Relaxed point defects in Sn3CaO7 (P-1)

Each is one defect in a periodic cell, named by the atoms that it adds and removes. Nearby atoms may have rearranged, and its site needn't be the most stable one. Unless it was free, the lattice is the bulk crystal's, which may come from another functional.

One interstitial Sn atom (Ca8O56Sn25, charge +2), loosely relaxed in r2SCAN:
89
Lattice="-6.801 4.3399 -6.4009 7.8514 -2.833 -6.4886 -2.0956 -9.8023 -6.4403" pbc="T T T"
O -0.93 -7.825 -16.737
Sn 0.466 -8.522 -15.492
O -2.912 -5.982 -15.465
Ca -0.991 -5.061 -15.419
O 0.73 -6.51 -14.93
O -5.463 -6.38 -14.903
O 2.425 -8.607 -14.545
O 0.04 -1.49 -14.489
O -0.755 -9.007 -13.923
Sn 3.629 -10.153 -13.725
Sn 2.455 -6.69 -13.687
Sn -3.727 -6.503 -13.691
Sn 1.25 -3.074 -13.737
O -0.526 -3.984 -13.54
O 4.874 -11.682 -13.114
O 2.428 -4.644 -13.081
O -3.643 -4.535 -12.948
O -1.827 -6.475 -12.812
O 1.199 -7.236 -12.251
O -4.915 -7.108 -12.221
Sn -2.568 -0.99 -12.215
O -0.878 -0.027 -12.173
Sn -0.65 -8.008 -12.067
Sn -1.733 -4.532 -12.033
Sn -7.969 -4.441 -12.016
O 1.417 -2.12 -11.894
O 3.739 -9.226 -11.841
O -4.836 -2.175 -11.693
O -1.715 -2.567 -11.259
O 0.463 -9.651 -11.185
O -6.283 -4.758 -10.822
O -0.076 -4.586 -10.776
Ca 1.519 -6.109 -10.37
O 3.4 -5.067 -10.379
Sn 2.453 -9.707 -10.288
Ca -4.533 -6.034 -10.302
O -2.622 -5.049 -10.291
Sn 0.21 -2.586 -10.335
Ca -0.757 1.128 -10.288
O -3.25 -0.328 -10.175
O -0.758 -7.319 -10.11
O 5.518 -7.315 -10.12
Sn -6.095 -2.908 -10.113
O 3.001 -0.359 -10.12
O -0.427 -0.975 -9.265
O -6.276 -0.897 -9.332
O -4.104 -8.005 -9.199
O 2.001 -8.049 -9.23
Sn 4.818 -5.677 -9.154
Sn -1.212 -5.658 -9.026
O -4.554 -3.299 -8.95
O 1.59 -3.104 -9.016
Ca -2.634 -2.323 -9.011
Ca 3.567 -2.285 -9.043
Ca -0.34 -9.253 -8.928
Sn -3.492 1.451 -8.939
O 5.172 -3.771 -8.474
O -1.018 -3.714 -8.38
O 0.764 -5.737 -8.079
O -1.593 1.334 -8.081
O 3.698 -6.258 -7.54
O -4.812 0.926 -7.471
O -2.421 -6.141 -7.417
Sn 6.942 -3.853 -7.409
Sn 0.704 -3.765 -7.374
Sn 1.892 -7.396 -7.28
Sn -0.495 -0.33 -7.298
O 3.929 -1.27 -7.093
O -2.352 -1.117 -7.146
O 0.069 -8.173 -7.048
O 0.762 -1.833 -6.516
O -5.843 3.422 -6.406
O 2.589 -3.854 -6.275
O -3.53 -3.687 -6.268
Sn 2.65 -1.685 -5.657
Sn -3.601 -1.631 -5.657
Sn -2.281 -5.195 -5.55
O -0.194 -4.336 -5.6
Sn -4.671 1.912 -5.6
O -0.345 0.659 -5.455
O -1.147 -6.845 -4.755
O -3.553 0.296 -4.808
Sn 1.635 -4.637 -4.568
O -1.957 -1.725 -4.467
O 4.258 -1.916 -4.371
O 1.806 -2.664 -3.958
Sn -1.595 0.22 -3.918
Ca -0.333 -2.809 -3.746
O -0.123 -0.579 -2.764

One interstitial Sn atom (Ca8O56Sn25, charge +3, atomic moments summing to 0.8 μB), loosely relaxed in r2SCAN:
89
Lattice="-6.801 4.3399 -6.4009 7.8514 -2.833 -6.4886 -2.0956 -9.8023 -6.4403" pbc="T T T"
O -0.919 -7.816 -16.736
Sn 0.471 -8.525 -15.492
O -2.922 -5.996 -15.47
Ca -0.998 -5.082 -15.413
O 0.733 -6.517 -14.927
O -5.473 -6.381 -14.901
O 2.428 -8.612 -14.541
O 0.043 -1.498 -14.481
O -0.76 -9.005 -13.926
Sn 3.631 -10.158 -13.725
Sn 2.456 -6.695 -13.686
Sn -3.734 -6.502 -13.694
Sn 1.257 -3.08 -13.735
O -0.51 -3.995 -13.542
O 4.877 -11.68 -13.109
O 2.441 -4.642 -13.085
O -3.637 -4.526 -12.957
O -1.834 -6.472 -12.818
O 1.195 -7.233 -12.252
O -4.918 -7.103 -12.224
Sn -2.581 -0.979 -12.209
O -0.901 -0.014 -12.167
Sn -0.653 -8 -12.071
Sn -1.73 -4.531 -12.036
Sn -7.964 -4.444 -12.017
O 1.422 -2.116 -11.9
O 3.742 -9.231 -11.838
O -4.83 -2.159 -11.69
O -1.723 -2.556 -11.272
O 0.465 -9.645 -11.187
O -6.274 -4.751 -10.831
O -0.078 -4.568 -10.779
Ca 1.514 -6.1 -10.373
O 3.404 -5.072 -10.374
Sn 2.448 -9.705 -10.287
Ca -4.53 -6.035 -10.301
O -2.622 -5.041 -10.295
Sn 0.213 -2.579 -10.341
Ca -0.746 1.146 -10.285
O -3.26 -0.334 -10.191
O -0.761 -7.312 -10.112
O 5.522 -7.32 -10.113
Sn -6.096 -2.914 -10.105
O 3.004 -0.358 -10.122
O -0.43 -0.974 -9.271
O -6.27 -0.906 -9.343
O -4.104 -8.011 -9.198
O 2.002 -8.045 -9.231
Sn 4.82 -5.681 -9.151
Sn -1.217 -5.655 -9.03
O 1.587 -3.098 -9.018
Ca -2.632 -2.329 -9.011
Ca 3.571 -2.292 -9.049
Ca -0.347 -9.249 -8.927
O -4.554 -3.299 -8.948
Sn -3.494 1.459 -8.948
O 5.156 -3.792 -8.446
O -1.025 -3.723 -8.371
O 0.767 -5.738 -8.075
O -1.611 1.323 -8.085
O 3.696 -6.253 -7.525
O -4.812 0.919 -7.484
O -2.417 -6.141 -7.409
Sn 6.935 -3.853 -7.403
Sn 0.703 -3.765 -7.384
Sn 1.892 -7.396 -7.282
Sn -0.487 -0.335 -7.303
O 3.932 -1.277 -7.093
O -2.331 -1.136 -7.137
O 0.075 -8.172 -7.045
O 0.779 -1.84 -6.517
O -5.851 3.416 -6.403
O 2.59 -3.871 -6.27
O -3.531 -3.694 -6.261
Sn 2.655 -1.677 -5.657
Sn -3.592 -1.637 -5.651
O -0.194 -4.328 -5.602
Sn -4.669 1.914 -5.602
Sn -2.287 -5.199 -5.543
O -0.338 0.655 -5.461
O -1.138 -6.837 -4.755
O -3.548 0.297 -4.817
Sn 1.616 -4.627 -4.57
O -1.958 -1.718 -4.455
O 4.252 -1.917 -4.372
O 1.805 -2.667 -3.96
Sn -1.59 0.226 -3.925
Ca -0.333 -2.794 -3.738
O -0.134 -0.574 -2.757

O in place of one Ca atom (Ca7O57Sn24, charge +2), loosely relaxed in r2SCAN:
88
Lattice="-6.801 4.3399 -6.4009 7.8514 -2.833 -6.4886 -2.0956 -9.8023 -6.4403" pbc="T T T"
O -0.888 -7.833 -16.746
O -2.945 -6.065 -15.56
Sn 0.529 -8.47 -15.496
Ca -0.944 -5.127 -15.362
O -5.522 -6.461 -14.943
O 0.745 -6.525 -14.903
O 2.502 -8.547 -14.565
O 0.1 -1.503 -14.445
O -0.746 -8.953 -13.928
Sn 3.668 -10.19 -13.799
Sn 1.265 -3.093 -13.788
Sn 2.42 -6.607 -13.721
Sn -3.744 -6.516 -13.747
O -0.499 -4.016 -13.458
O 4.889 -11.688 -13.024
O 2.469 -4.619 -12.952
O -3.612 -4.54 -13.016
O -1.869 -6.451 -12.787
O -4.935 -7.048 -12.264
O 1.2 -7.202 -12.226
O -1.124 0.014 -12.224
Sn -0.66 -7.962 -12.054
Sn -2.917 -0.877 -12.077
Sn -1.772 -4.467 -11.993
Sn -7.892 -4.403 -11.997
O 3.643 -9.324 -11.868
O 1.456 -2.096 -11.927
O -4.705 -2.041 -11.838
O -1.768 -2.484 -11.261
O 0.433 -9.674 -11.229
O -6.203 -4.522 -10.791
O -0.128 -4.508 -10.685
Ca 1.603 -5.987 -10.386
Sn 0.194 -2.477 -10.422
Ca -0.792 1.193 -10.371
Sn 2.375 -9.729 -10.303
Ca -4.544 -6.017 -10.337
O 3.578 -5.063 -10.279
Sn -5.942 -2.566 -10.271
O -2.648 -4.95 -10.212
O 5.244 -7.521 -10.061
O -0.754 -7.243 -10.101
O -3.211 -0.288 -10.084
O 3.121 -0.317 -10.119
O 1.967 -8.052 -9.259
O -4.017 -8.01 -9.25
O -0.403 -0.919 -9.285
O -6.528 -0.982 -9.198
Sn 5.121 -5.728 -9.146
O 1.543 -3.074 -9.098
Ca 3.596 -2.378 -9.079
Sn -1.202 -5.61 -8.986
Ca -2.565 -2.336 -8.983
Sn -3.537 1.338 -8.975
Ca -0.277 -9.161 -8.907
O -4.574 -3.086 -8.933
O 5.307 -3.73 -8.559
O 0.817 -5.719 -8.078
O -1.036 -3.803 -8.054
O -1.622 1.32 -8.097
O 3.769 -6.172 -7.539
O -4.794 0.897 -7.479
O -2.421 -6.165 -7.377
Sn 0.844 -3.78 -7.369
Sn 1.996 -7.338 -7.308
Sn 6.962 -3.896 -7.329
Sn -0.474 -0.279 -7.31
O 3.945 -1.214 -7.177
O -2.268 -1.165 -7.093
O 0.162 -8.137 -7.024
O 0.783 -1.803 -6.636
O 2.663 -3.677 -6.444
O -5.834 3.411 -6.294
O -3.568 -3.722 -6.247
Sn 2.623 -1.675 -5.819
Sn -3.48 -1.693 -5.59
Sn -4.622 1.883 -5.598
Sn -2.479 -5.272 -5.477
O -0.208 -4.128 -5.419
O -0.313 0.638 -5.425
O -1.125 -6.748 -4.823
O -3.423 0.257 -4.812
O 3.99 -2.008 -4.365
O -1.753 -1.929 -4.392
O 0.062 -3.469 -4.215
O 1.211 -2.889 -4.154
Sn -1.467 0.062 -3.807
O 0.007 -0.494 -2.592

O in place of one Ca atom (Ca7O57Sn24, charge -2), loosely relaxed in r2SCAN:
88
Lattice="-6.801 4.3399 -6.4009 7.8514 -2.833 -6.4886 -2.0956 -9.8023 -6.4403" pbc="T T T"
O -0.929 -7.929 -16.764
Sn 0.505 -8.462 -15.506
O -2.902 -6.046 -15.514
Ca -0.933 -5.073 -15.388
O -5.468 -6.483 -14.91
O 0.728 -6.525 -14.933
O 2.46 -8.556 -14.543
O 0.079 -1.476 -14.409
O -0.757 -8.925 -13.936
Sn 3.648 -10.19 -13.771
Sn 2.437 -6.583 -13.756
Sn 1.266 -3.077 -13.788
Sn -3.766 -6.571 -13.739
O -0.549 -3.962 -13.498
O -3.659 -4.574 -13.028
O 2.514 -4.604 -13.002
O 4.797 -11.696 -12.899
O -1.869 -6.468 -12.83
O 1.183 -7.029 -12.268
O -4.97 -7.084 -12.23
O -1.2 -0.027 -12.212
Sn -0.606 -7.935 -12.088
Sn -2.991 -0.914 -12.069
Sn -7.921 -4.457 -12.012
Sn -1.802 -4.475 -12.05
O 3.744 -9.232 -11.911
O 1.385 -2.172 -11.833
O -4.762 -2.11 -11.848
O 0.654 -9.49 -11.384
O -1.819 -2.543 -11.234
O -6.24 -4.567 -10.8
O -0.126 -4.633 -10.825
Sn 2.501 -9.724 -10.36
Ca -4.597 -6.033 -10.316
Ca 1.614 -6.002 -10.334
O 3.579 -5.153 -10.314
O -2.661 -5.111 -10.327
Sn 0.144 -2.657 -10.265
Sn -6.02 -2.566 -10.27
Ca -0.841 1.089 -10.339
O 5.188 -7.535 -10.106
O -0.74 -7.319 -10.128
O 3.081 -0.351 -10.071
O -3.086 -0.285 -10.092
O 1.998 -8.082 -9.277
O -0.352 -0.954 -9.274
O -4.137 -8.016 -9.234
Sn 5.152 -5.751 -9.191
Ca -0.244 -9.342 -9.089
Sn -1.212 -5.658 -9.067
O -6.609 -1.048 -9.143
O 1.569 -3.312 -9.039
O -4.578 -3.162 -9.019
Ca 3.532 -2.402 -8.997
Ca -2.635 -2.243 -8.98
Sn -3.662 1.353 -9.024
O 5.228 -3.78 -8.533
O -0.985 -3.691 -8.5
O 0.724 -5.789 -8.107
O -1.649 1.284 -8.085
O -2.43 -6.181 -7.478
O 3.711 -6.198 -7.544
Sn 1.924 -7.384 -7.33
Sn 6.87 -3.885 -7.27
Sn -0.459 -0.297 -7.295
O -4.742 0.819 -7.338
Sn 0.686 -3.831 -7.247
O 0.117 -8.288 -7.107
O 3.93 -1.253 -7.122
O -2.253 -1.169 -7.072
O 0.831 -1.791 -6.794
O -3.533 -3.701 -6.342
O 2.566 -3.709 -6.327
O -5.904 3.339 -6.253
O -0.494 -4.379 -5.782
Sn 2.585 -1.677 -5.714
Sn -2.275 -5.185 -5.563
Sn -3.457 -1.709 -5.569
Sn -4.672 1.824 -5.536
O -0.293 0.646 -5.404
O -1.162 -6.865 -4.794
O -3.473 0.234 -4.745
O -1.743 -1.876 -4.389
O 4.153 -1.93 -4.387
O 1.42 -1.565 -4.062
Sn -1.492 0.062 -3.791
O 1.347 -2.952 -3.539
O -0.142 -0.193 -2.374

O in place of one Ca atom (Ca7O57Sn24, charge +1, atomic moments summing to 0.9 μB), loosely relaxed in r2SCAN:
88
Lattice="-6.801 4.3399 -6.4009 7.8514 -2.833 -6.4886 -2.0956 -9.8023 -6.4403" pbc="T T T"
O -0.9 -7.839 -16.76
Sn 0.511 -8.467 -15.497
O -2.93 -6.04 -15.538
Ca -0.927 -5.083 -15.361
O -5.512 -6.473 -14.966
O 0.72 -6.533 -14.897
O 2.491 -8.556 -14.572
O 0.086 -1.5 -14.469
O -0.77 -8.95 -13.936
Sn 3.633 -10.204 -13.808
Sn 1.255 -3.1 -13.806
Sn 2.402 -6.608 -13.732
Sn -3.742 -6.541 -13.748
O -0.511 -4.008 -13.432
O 4.869 -11.685 -13.021
O -3.627 -4.558 -13.004
O 2.463 -4.623 -12.954
O -1.881 -6.464 -12.762
O -4.95 -7.043 -12.265
O 1.196 -7.195 -12.225
O -1.105 -0.018 -12.223
Sn -0.655 -7.976 -12.057
Sn -2.914 -0.89 -12.087
Sn -1.788 -4.48 -11.983
Sn -7.899 -4.395 -12.003
O 3.628 -9.319 -11.877
O 1.44 -2.094 -11.946
O -4.7 -2.052 -11.834
O -1.769 -2.497 -11.252
O 0.439 -9.669 -11.221
O -6.215 -4.505 -10.794
O -0.152 -4.516 -10.665
Ca 1.591 -5.989 -10.378
Sn 0.193 -2.483 -10.433
Ca -0.793 1.155 -10.363
Sn 2.386 -9.744 -10.3
Ca -4.558 -6.006 -10.34
O 3.552 -5.071 -10.281
Sn -5.937 -2.551 -10.254
O -2.647 -4.968 -10.195
O 5.233 -7.509 -10.092
O -0.748 -7.249 -10.096
O -3.152 -0.299 -10.098
O 3.096 -0.315 -10.124
O 1.97 -8.063 -9.256
O -4.055 -8.015 -9.262
O -0.4 -0.942 -9.277
Sn 5.117 -5.712 -9.184
O -6.582 -1.028 -9.166
O 1.524 -3.1 -9.109
Ca 3.568 -2.383 -9.074
Sn -1.201 -5.622 -8.971
Ca -2.559 -2.356 -8.973
Sn -3.584 1.335 -9.029
Ca -0.275 -9.18 -8.914
O -4.564 -3.111 -8.937
O 5.294 -3.725 -8.551
O 0.821 -5.722 -8.067
O -1.645 1.309 -8.108
O -1.048 -3.833 -7.988
O 3.777 -6.19 -7.545
O -4.806 0.896 -7.494
O -2.449 -6.19 -7.393
Sn 0.849 -3.779 -7.354
Sn 2 -7.344 -7.303
Sn 6.959 -3.898 -7.33
Sn -0.49 -0.289 -7.303
O 3.907 -1.208 -7.179
O -2.289 -1.164 -7.099
O 0.16 -8.143 -7.037
O 0.789 -1.799 -6.666
O 2.699 -3.68 -6.482
O -3.581 -3.726 -6.257
O -5.834 3.413 -6.301
Sn 2.608 -1.691 -5.781
Sn -3.493 -1.686 -5.581
Sn -4.632 1.875 -5.608
Sn -2.508 -5.291 -5.5
O -0.317 0.634 -5.421
O 0.024 -4.105 -5.304
O -1.141 -6.731 -4.85
O -3.467 0.266 -4.812
O 4.062 -1.984 -4.383
O -1.781 -1.892 -4.412
O 0.235 -3.323 -4.208
O 1.483 -2.718 -4.129
Sn -1.481 0.059 -3.81
O -0.017 -0.453 -2.57

O in place of one Ca atom (Ca7O57Sn24, charge -1, atomic moments summing to 0.9 μB), loosely relaxed in r2SCAN:
88
Lattice="-6.801 4.3399 -6.4009 7.8514 -2.833 -6.4886 -2.0956 -9.8023 -6.4403" pbc="T T T"
O -0.929 -7.932 -16.764
Sn 0.508 -8.464 -15.503
O -2.931 -6.063 -15.534
Ca -0.948 -5.083 -15.391
O -5.502 -6.504 -14.901
O 0.708 -6.533 -14.899
O 2.472 -8.557 -14.555
O 0.114 -1.472 -14.446
O -0.749 -8.946 -13.932
Sn 3.672 -10.171 -13.79
Sn 1.247 -3.097 -13.773
Sn 2.426 -6.595 -13.749
Sn -3.771 -6.549 -13.735
O -0.57 -3.953 -13.506
O 4.834 -11.691 -12.961
O -3.657 -4.56 -13.036
O 2.49 -4.616 -12.982
O -1.877 -6.462 -12.825
O -4.97 -7.084 -12.236
O 1.204 -7.118 -12.246
O -1.189 -0.009 -12.224
Sn -0.626 -7.944 -12.089
Sn -2.972 -0.913 -12.076
Sn -1.804 -4.464 -12.045
Sn -7.916 -4.446 -11.998
O 3.731 -9.255 -11.91
O 1.388 -2.164 -11.833
O -4.746 -2.091 -11.839
O 0.565 -9.578 -11.332
O -1.811 -2.525 -11.231
O -6.241 -4.554 -10.781
O -0.117 -4.619 -10.824
Sn 2.477 -9.719 -10.371
Ca 1.623 -6.005 -10.355
Ca -4.592 -6.027 -10.323
O -2.66 -5.08 -10.319
O 3.579 -5.116 -10.299
Sn 0.147 -2.642 -10.259
Sn -6.017 -2.549 -10.269
Ca -0.839 1.106 -10.347
O 5.182 -7.532 -10.108
O -0.744 -7.31 -10.132
O -3.121 -0.271 -10.084
O 3.093 -0.346 -10.078
O 1.978 -8.091 -9.275
O -0.36 -0.942 -9.265
O -4.096 -8.013 -9.246
Sn 5.161 -5.744 -9.204
Sn -1.206 -5.642 -9.072
O -6.607 -1.03 -9.142
Ca -0.232 -9.268 -9.007
O 1.563 -3.255 -9.002
O -4.594 -3.147 -9.002
Ca 3.55 -2.411 -9.031
Ca -2.642 -2.259 -8.985
Sn -3.595 1.326 -8.956
O 5.26 -3.766 -8.542
O -0.978 -3.68 -8.494
O 0.741 -5.775 -8.124
O -1.633 1.295 -8.08
O 3.722 -6.183 -7.55
O -2.419 -6.165 -7.478
O -4.776 0.844 -7.374
Sn 1.939 -7.353 -7.325
Sn 6.9 -3.885 -7.287
Sn -0.462 -0.297 -7.294
Sn 0.683 -3.836 -7.24
O 3.959 -1.251 -7.151
O 0.136 -8.242 -7.067
O -2.27 -1.153 -7.088
O 0.815 -1.792 -6.713
O -3.544 -3.703 -6.329
O 2.571 -3.699 -6.316
O -5.883 3.356 -6.265
O -0.482 -4.376 -5.762
Sn 2.61 -1.673 -5.774
Sn -2.269 -5.18 -5.559
Sn -3.462 -1.712 -5.577
Sn -4.674 1.83 -5.542
O -0.294 0.636 -5.41
O -1.169 -6.86 -4.782
O -3.471 0.239 -4.769
O -1.749 -1.88 -4.4
O 4.076 -1.947 -4.374
O 1.309 -1.734 -3.97
Sn -1.498 0.07 -3.809
O 1.374 -3.059 -3.644
O -0.095 -0.289 -2.458

O in place of one Sn atom (Ca8O57Sn23, charge +2), loosely relaxed in r2SCAN:
88
Lattice="-6.801 4.3399 -6.4009 7.8514 -2.833 -6.4886 -2.0956 -9.8023 -6.4403" pbc="T T T"
O -0.349 -7.997 -16.992
O -2.782 -6.113 -15.529
Ca -0.831 -5.124 -15.337
O -5.345 -6.388 -14.956
Sn 0.719 -9.016 -14.874
O 0.583 -6.961 -14.942
O 0.128 -1.43 -14.556
O 2.691 -8.539 -14.517
Sn 2.329 -6.58 -13.85
O -0.923 -9.02 -13.785
Sn 3.688 -10.225 -13.727
Sn -3.651 -6.646 -13.728
Sn 1.259 -3.03 -13.744
O -0.504 -3.969 -13.472
O 2.422 -4.643 -13.066
O -3.567 -4.643 -12.973
O 4.571 -11.779 -12.918
O -1.831 -6.492 -12.723
O 1.127 -7.234 -12.331
O -4.935 -7.059 -12.245
O -0.985 -0.107 -12.163
Sn -1.725 -4.503 -11.996
Sn -2.838 -0.783 -12.007
O 3.693 -9.216 -11.86
Sn -0.719 -8.042 -11.916
O -4.552 -2.047 -11.909
O 1.431 -2.165 -11.83
O -7.687 -4.58 -11.521
O -6.325 -4.419 -11.397
O -1.771 -2.537 -11.212
O 0.473 -9.605 -11.12
O -0.134 -4.63 -10.72
Sn -6.063 -2.243 -10.584
Ca -0.572 1.311 -10.462
Ca 1.543 -6.114 -10.447
Ca -4.713 -5.889 -10.356
Sn 2.487 -9.759 -10.275
O 3.461 -5.092 -10.32
O -2.744 -4.992 -10.293
Sn 0.134 -2.58 -10.282
O 5.399 -7.37 -10.122
O -3.098 -0.311 -10.054
O 3.073 -0.305 -10.086
O -0.773 -7.33 -9.992
O -4.878 -3.195 -9.26
O -0.208 -0.878 -9.252
O 2.143 -8.037 -9.233
O -4.197 -7.937 -9.235
Sn 5.017 -5.633 -9.169
O -6.523 -0.878 -9.197
Sn -1.333 -5.617 -9.062
O 1.488 -3.309 -8.984
Ca 3.476 -2.452 -9.021
Ca -2.805 -2.41 -9.024
Sn -3.539 1.379 -9.047
Ca -0.278 -9.198 -8.555
O 5.236 -3.7 -8.52
O -1.047 -3.711 -8.354
O 0.638 -5.882 -8.11
O -1.617 1.273 -8.143
O 3.894 -6.109 -7.511
O -4.746 0.839 -7.467
O -2.404 -6.201 -7.424
Sn 2.376 -7.39 -7.343
O 0.353 -7.124 -7.294
Sn 6.96 -3.802 -7.314
O 3.565 -0.889 -7.256
Sn -0.576 -0.362 -7.282
Sn 0.668 -3.77 -7.212
O -2.368 -1.217 -7.145
O -5.754 3.316 -6.533
O -3.601 -3.694 -6.389
O 2.662 -3.66 -6.43
O 0.654 -1.849 -6.448
O -0.362 -4.566 -5.703
Sn -2.369 -5.229 -5.567
Sn -3.558 -1.697 -5.61
Sn 2.577 -1.691 -5.604
Sn -4.652 1.864 -5.632
O -0.451 0.669 -5.417
O -3.544 0.255 -4.789
O -1.215 -6.764 -4.651
O 4.334 -1.879 -4.544
O -1.845 -1.81 -4.408
Ca -0.148 -3.196 -3.911
O 1.83 -2.435 -3.891
Sn -1.582 0.182 -3.799
O -0.076 -0.331 -2.608

O in place of one Sn atom (Ca8O57Sn23, charge -2), loosely relaxed in r2SCAN:
88
Lattice="-6.801 4.3399 -6.4009 7.8514 -2.833 -6.4886 -2.0956 -9.8023 -6.4403" pbc="T T T"
O -1.027 -7.759 -16.629
Ca -0.69 -5.282 -15.599
Sn 0.489 -8.485 -15.517
O -2.84 -5.777 -15.404
O -5.408 -6.431 -14.923
O 2.533 -8.531 -14.573
O 0.207 -1.482 -14.568
O 0.485 -6.782 -14.419
O -0.737 -9.077 -13.879
Sn 3.639 -10.167 -13.775
Sn -3.708 -6.532 -13.732
Sn 2.314 -6.675 -13.602
O -0.509 -4.016 -13.626
Sn 1.273 -3.076 -13.618
O 4.879 -11.671 -13.064
O -3.656 -4.573 -12.941
O 2.435 -4.632 -12.875
O -1.892 -6.481 -12.689
O -1.123 -0.036 -12.336
O -4.921 -7.104 -12.228
Sn -0.588 -7.98 -12.089
Sn -1.775 -4.445 -12.104
Sn -2.928 -0.883 -12.141
O 1.309 -7.253 -11.979
O 3.641 -9.125 -11.933
Sn -7.876 -4.373 -11.875
O -4.566 -1.994 -11.935
O 1.384 -2.117 -11.817
O -1.694 -2.496 -11.316
O 0.502 -9.629 -11.2
O -0.113 -4.638 -10.882
O -6.359 -4.794 -10.625
Ca -4.547 -5.943 -10.357
O 3.63 -5.265 -10.42
Ca -0.785 0.991 -10.397
Sn 2.509 -9.656 -10.294
O -2.68 -4.833 -10.271
Sn 0.149 -2.655 -10.255
O 5.612 -7.403 -10.162
Ca 1.616 -5.942 -10.236
O -0.851 -7.307 -10.113
O -2.961 -0.221 -10.125
O 2.942 -0.456 -10.039
O -6.015 -2.159 -9.509
O -4.15 -8.01 -9.253
O 1.961 -8.023 -9.196
Ca -2.781 -2.338 -9.155
O -0.249 -0.959 -9.25
Sn 5.06 -5.758 -9.139
Sn -1.238 -5.598 -9.106
O 1.623 -3.357 -9.106
O -5.992 -0.772 -9.072
Sn -3.539 1.388 -9.021
Ca -0.232 -9.209 -8.933
O -4.931 -2.884 -8.886
Ca 3.549 -2.368 -8.948
O 5.276 -3.769 -8.606
O -0.942 -3.607 -8.554
O 0.677 -5.772 -8.099
O -1.572 1.324 -8.104
O 3.805 -6.218 -7.631
O -2.483 -6.124 -7.57
Sn 6.963 -3.839 -7.366
O -4.76 0.934 -7.39
Sn 0.754 -3.836 -7.318
Sn -0.448 -0.35 -7.293
Sn 1.932 -7.359 -7.213
O -2.298 -1.19 -7.204
O 3.901 -1.175 -7.104
O 0.173 -8.282 -6.979
O 0.788 -1.867 -6.557
O -3.546 -3.685 -6.461
O 2.682 -3.667 -6.489
O -5.902 3.394 -6.231
O -0.55 -4.331 -5.914
Sn -2.347 -5.216 -5.66
Sn -3.449 -1.711 -5.646
Sn 2.679 -1.729 -5.617
Sn -4.65 1.894 -5.524
O -0.332 0.634 -5.437
O -1.457 -6.835 -4.942
O -3.496 0.211 -4.778
O -1.715 -1.834 -4.476
O 4.387 -1.827 -4.421
Ca -0.093 -3.369 -4.002
O 1.847 -2.455 -3.92
Sn -1.526 0.124 -3.848
O -0.046 -0.41 -2.615

O in place of one Sn atom (Ca8O57Sn23, charge -4), loosely relaxed in r2SCAN:
88
Lattice="-6.801 4.3399 -6.4009 7.8514 -2.833 -6.4886 -2.0956 -9.8023 -6.4403" pbc="T T T"
O -1.118 -7.765 -16.667
Sn 0.405 -8.5 -15.564
Ca -0.554 -5.055 -15.587
O -2.781 -5.746 -15.366
O -5.365 -6.378 -14.881
O 0.648 -6.673 -14.722
O 0.139 -1.382 -14.562
O 2.305 -8.673 -14.5
O -0.764 -9.023 -13.885
Sn 3.551 -10.171 -13.793
Sn 2.355 -6.657 -13.706
Sn -3.667 -6.506 -13.681
Sn 1.306 -3.048 -13.704
O -0.553 -3.897 -13.594
O 4.805 -11.649 -13.05
O 2.524 -4.627 -12.999
O -3.65 -4.535 -12.918
O -1.788 -6.481 -12.814
O -1.194 -0.028 -12.32
Sn -0.604 -7.983 -12.055
O 1.235 -7.169 -12.128
O -4.878 -7.021 -12.143
Sn -1.719 -4.443 -12.117
O -4.731 -1.867 -12.053
Sn -2.997 -0.898 -12.12
O 3.616 -9.182 -11.924
Sn -7.98 -4.346 -11.921
O 1.393 -2.112 -11.868
O -1.753 -2.497 -11.273
O 0.531 -9.608 -11.212
O -0.013 -4.572 -10.916
O -6.515 -5.064 -10.809
O -2.488 -5.221 -10.465
Ca -0.846 0.965 -10.381
Ca 1.613 -5.995 -10.307
O 3.546 -5.045 -10.292
Sn 0.149 -2.625 -10.289
Sn 2.559 -9.682 -10.25
O 5.487 -7.352 -10.159
Ca -4.548 -5.56 -10.243
O -0.712 -7.333 -10.087
O -3.036 -0.137 -10.137
O -4.492 -3.189 -10.003
O 2.701 -0.533 -10.027
O -4.232 -7.937 -9.273
O 1.989 -8.02 -9.215
O -0.353 -0.967 -9.227
Sn 5.034 -5.688 -9.123
Sn -1.21 -5.64 -9.062
Ca -2.748 -2.164 -9.099
O 1.563 -3.247 -9.036
Ca 3.508 -2.361 -8.98
O -6.39 -0.872 -9.029
Sn -3.565 1.46 -9.004
Ca -0.225 -9.258 -8.934
O -4.111 -3.796 -8.674
O 5.239 -3.69 -8.574
O -0.988 -3.638 -8.582
O 0.687 -5.747 -8.143
O -1.592 1.344 -8.078
O 3.783 -6.197 -7.621
O -2.539 -6.122 -7.565
Sn 6.902 -3.811 -7.353
O -4.716 1.012 -7.37
Sn 0.7 -3.818 -7.305
Sn -0.461 -0.313 -7.268
Sn 1.913 -7.361 -7.24
O 3.891 -1.308 -7.058
O -2.283 -1.167 -7.097
O 0.111 -8.23 -7.018
O 0.754 -1.827 -6.543
O 2.596 -3.657 -6.418
O -5.939 3.422 -6.301
O -3.646 -3.712 -6.137
O -0.618 -4.301 -5.922
Sn -2.398 -5.22 -5.64
Sn -3.475 -1.699 -5.578
Sn 2.631 -1.728 -5.583
Sn -4.64 2 -5.497
O -0.334 0.667 -5.41
O -1.455 -6.81 -4.941
O -3.488 0.27 -4.784
O -1.738 -1.815 -4.394
O 4.341 -1.835 -4.356
Ca -0.088 -3.511 -3.927
O 1.769 -2.343 -3.848
Sn -1.567 0.193 -3.831
O -0.104 -0.269 -2.573
